Relaxed surfaces of LiAlSeTe (Pna21)

Miller indices refer to the conventional cell with roughly a = 7.0 Å, b = 8.5 Å, c = 6.7 Å. A slab's termination, or an adsorbate's site, needn't be the most stable one. Unless it was free, the lattice is the bulk crystal's, which may come from another functional.

A (100) slab (8 Al, 8 Li, 8 Se and 8 Te atoms), relaxed in r2SCAN+rVV10:
32
Lattice="6.6071 0 0 0 8.3668 0 0 0 26.6052" pbc="T T F"
Te 6.13 7.287 6.582
Li 3.496 7.253 7.022
Se 5.771 3.194 7.194
Al 3.613 3.267 7.963
Al 6.584 5.303 8.062
Se 2.444 5.247 8.167
Li 6.255 0.952 8.384
Te 2.474 1.064 8.535
Te 5.824 5.25 10.605
Li 3.074 5.338 10.656
Se 5.74 0.971 10.924
Al 3.351 0.951 11.022
Al 0.02 7.353 11.9
Se 2.423 7.351 11.972
Te 2.494 3.094 12.224
Li 6.362 3.053 12.184
Li 3.058 7.237 14.421
Te 5.797 7.277 14.381
Se 5.726 3.167 14.633
Al 3.323 3.17 14.706
Al 0.047 5.134 15.584
Se 2.436 5.155 15.681
Li 6.378 1.154 15.949
Te 2.52 1.066 16
Te 5.777 5.248 18.07
Li 2.951 5.136 18.221
Se 5.748 1.063 18.438
Al 3.281 1.12 18.543
Al 0.309 7.45 18.642
Se 2.468 7.378 19.411
Li 0.192 3.069 19.583
Te 2.827 3.103 20.023

A (120) slab (12 Al, 12 Li, 12 Se and 12 Te atoms), relaxed in r2SCAN+rVV10:
48
Lattice="6.6071 0 0 0 16.687 0 0 0 22.9496" pbc="T T F"
Se 2.492 16.587 6.719
Te 2.698 4.326 6.778
Te 2.706 8.402 6.981
Se 2.498 12.373 6.997
Li 0.074 4.32 7.308
Li 0.024 8.304 7.404
Al 0.494 16.596 7.68
Al 0.394 12.365 7.916
Li 2.932 1.979 8.115
Li 3.008 14.618 8.115
Al 3.272 6.212 8.345
Al 3.318 10.524 8.3
Te 5.735 1.934 8.433
Se 5.758 10.465 8.384
Te 5.734 14.508 8.366
Se 5.712 6.303 8.57
Se 2.419 6.231 10.632
Se 2.415 1.903 10.727
Al 0.042 6.146 10.734
Te 2.444 10.589 10.764
Al 0.024 1.908 10.898
Li 6.291 10.51 10.918
Te 2.484 14.664 10.891
Li 6.349 14.643 11.187
Li 3.045 4.095 11.762
Li 2.988 8.228 12.032
Al 3.328 0.143 12.052
Te 5.788 4.073 12.059
Se 5.719 0.148 12.222
Te 5.747 8.148 12.186
Al 3.345 12.591 12.215
Se 5.723 12.507 12.318
Se 2.408 12.435 14.38
Te 2.432 0.117 14.517
Te 2.43 4.23 14.584
Al 0.015 8.214 14.65
Se 2.455 8.273 14.566
Al 6.576 12.526 14.604
Li 6.235 0.072 14.835
Li 6.311 4.12 14.834
Al 3.698 6.373 15.034
Al 3.797 2.142 15.269
Li 3.328 10.434 15.545
Li 3.378 14.417 15.642
Se 5.802 6.365 15.953
Te 6.01 10.336 15.969
Se 5.796 2.151 16.231
Te 6.001 14.412 16.171
